Relaxed surfaces of TiTa3N4 (P-6m2)

Miller indices refer to the conventional cell with roughly a = 5.8 Å, c = 2.9 Å. A slab's termination, or an adsorbate's site, needn't be the most stable one. Unless it was free, the lattice is the bulk crystal's, which may come from another functional.

A (10-10) slab (12 N, 9 Ta and 3 Ti atoms), relaxed in PBEsol with the first 8 atoms held:
24
Lattice="2.8268 0 0 0 5.8197 0 0 0 28.3498" pbc="T T F"
Ta 0 0 12.504
Ti 0 2.91 12.49
N 1.413 1.463 13.325
N 1.413 4.356 13.325
Ta 0 1.443 15.003
Ta 0 4.377 15.003
N 1.413 2.91 15.85
N 1.413 0 15.86
Ti 0 0 7.541
Ta 0 2.91 7.474
N 1.413 1.436 8.255
N 1.413 4.384 8.255
Ta 0 1.468 9.961
Ta 0 4.352 9.961
N 1.413 0 10.814
N 1.413 2.91 10.818
Ti 0 0 17.524
Ta 0 2.91 17.55
N 1.413 1.453 18.379
N 1.413 4.366 18.379
Ta 0 1.472 20.099
Ta 0 4.348 20.099
N 1.413 0 20.67
N 1.413 2.91 20.734

A (11-20) slab (16 N, 12 Ta and 4 Ti atoms), relaxed in PBEsol:
32
Lattice="2.8268 0 0 0 10.08 0 0 0 26.5563" pbc="T T F"
N 1.413 6.038 7.606
Ta 0 7.513 7.586
Ta 0 5.034 8.894
N 1.413 8.428 8.938
Ti 0 9.964 9.044
N 1.413 3.476 9.057
N 1.413 0.825 10.306
Ta 0 2.558 10.308
N 1.413 5.861 10.378
Ta 0 7.529 10.408
Ta 0 0 11.824
N 1.413 3.342 11.801
Ti 0 5.021 11.822
N 1.413 8.381 11.866
Ta 0 2.494 13.234
N 1.413 0.815 13.272
N 1.413 5.855 13.284
Ta 0 7.534 13.322
N 1.413 3.341 14.69
Ta 0 5.04 14.732
Ti 0 10.061 14.735
N 1.413 8.382 14.755
Ta 0 2.489 16.148
N 1.413 0.821 16.178
Ta 0 7.598 16.249
N 1.413 5.865 16.251
Ti 0 4.924 17.512
N 1.413 8.516 17.499
N 1.413 3.388 17.618
Ta 0 10.074 17.662
N 1.413 0.998 18.95
Ta 0 2.473 18.97

A (21-30) slab (24 N, 18 Ta and 6 Ti atoms), relaxed in PBEsol with the first 20 atoms held:
48
Lattice="2.8268 0 0 0 15.3974 0 0 0 27.5953" pbc="T T F"
N 1.413 6.593 11.557
N 1.413 14.298 11.564
Ta 0 3.29 12.188
Ti 0 10.998 12.199
N 1.413 1.647 12.526
N 1.413 9.358 12.515
Ta 0 6.063 13.149
Ta 0 13.743 13.165
N 1.413 4.399 13.469
N 1.413 12.092 13.461
Ti 0 1.1 14.104
Ta 0 8.789 14.093
N 1.413 7.146 14.431
N 1.413 14.857 14.419
Ta 0 3.845 15.07
Ta 0 11.562 15.054
N 1.413 2.193 15.366
N 1.413 9.898 15.374
Ti 0 6.599 16.009
Ta 0 14.288 15.998
Ta 0 12.651 7.548
N 1.413 11.207 7.87
Ti 0 0.034 8.5
N 1.413 13.85 8.659
Ta 0 10.461 9.322
Ta 0 2.777 9.353
N 1.413 1.123 9.646
N 1.413 8.961 9.792
Ta 0 13.215 10.292
Ti 0 5.41 10.413
N 1.413 3.873 10.615
N 1.413 11.567 10.609
Ta 0 0.576 11.25
Ta 0 8.296 11.199
N 1.413 4.941 16.331
N 1.413 12.623 16.393
N 1.413 0.042 17.046
Ta 0 1.641 16.985
Ta 0 9.31 16.951
N 1.413 7.665 17.278
Ti 0 11.945 17.828
Ta 0 4.345 17.935
N 1.413 2.78 18.059
N 1.413 10.46 18.233
Ta 0 7.074 18.886
N 1.413 5.538 18.995
Ta 0 9.766 19.725
N 1.413 8.321 19.962

A (40-41) slab (36 N, 27 Ta and 9 Ti atoms), relaxed in PBEsol with the first 24 atoms held:
72
Lattice="5.8197 0 0 2.9098 12.3797 0 0 0 24.3141" pbc="T T F"
Ti 2.91 0.53 10.909
Ta 5.82 0.524 10.922
Ta 4.352 6.723 10.903
Ta 7.287 6.723 10.903
N 2.91 5.083 11.11
N 5.82 5.087 11.101
N 4.373 11.279 11.096
N 7.266 11.279 11.096
Ti 2.91 3.112 12.06
Ta 5.82 3.106 12.073
Ta 4.352 9.305 12.053
Ta 7.287 9.305 12.053
N 1.463 1.481 12.247
N 4.356 1.481 12.247
N 2.91 7.665 12.261
N 5.82 7.669 12.252
Ti 2.91 5.694 13.211
Ta 5.82 5.688 13.224
Ta 4.352 11.887 13.204
Ta 7.287 11.887 13.204
N 1.463 4.063 13.398
N 4.356 4.063 13.398
N 2.91 10.247 13.412
N 5.82 10.251 13.403
Ti 5.82 4.91 7.605
Ta 2.91 4.965 7.558
Ta 4.393 11.135 7.561
Ta 7.246 11.135 7.561
N 1.464 3.549 7.732
N 4.355 3.549 7.732
N 2.91 9.721 7.72
N 5.82 9.73 7.762
Ta 1.469 1.56 8.558
Ta 4.351 1.56 8.558
Ta 2.91 7.735 8.563
Ti 5.82 7.809 8.628
N 1.454 6.135 8.719
N 4.365 6.135 8.719
N 5.82 12.317 8.703
N 2.91 12.311 8.756
Ta 1.463 4.129 9.792
Ta 4.357 4.129 9.792
Ta 2.91 10.324 9.795
Ti 5.82 10.328 9.81
N 2.91 2.447 9.945
N 5.82 2.47 9.945
N 4.371 8.664 9.94
N 7.269 8.664 9.94
Ta 1.441 2.111 14.329
Ta 4.379 2.111 14.329
Ti 2.91 8.292 14.333
Ta 5.82 8.287 14.335
N 2.91 0.448 14.525
N 5.82 0.45 14.528
N 4.358 6.639 14.536
N 7.281 6.639 14.536
Ta 1.445 4.662 15.573
Ta 4.374 4.662 15.573
Ti 2.91 10.817 15.557
Ta 5.82 10.827 15.602
N 2.91 2.995 15.704
N 5.82 3.003 15.694
N 4.365 9.181 15.675
N 7.274 9.181 15.675
Ti 5.82 0.926 16.502
Ta 2.91 1.072 16.548
Ta 4.368 7.302 16.546
Ta 7.271 7.302 16.546
N 2.91 5.76 16.633
N 5.82 5.753 16.638
N 4.372 11.972 16.61
N 7.268 11.972 16.61
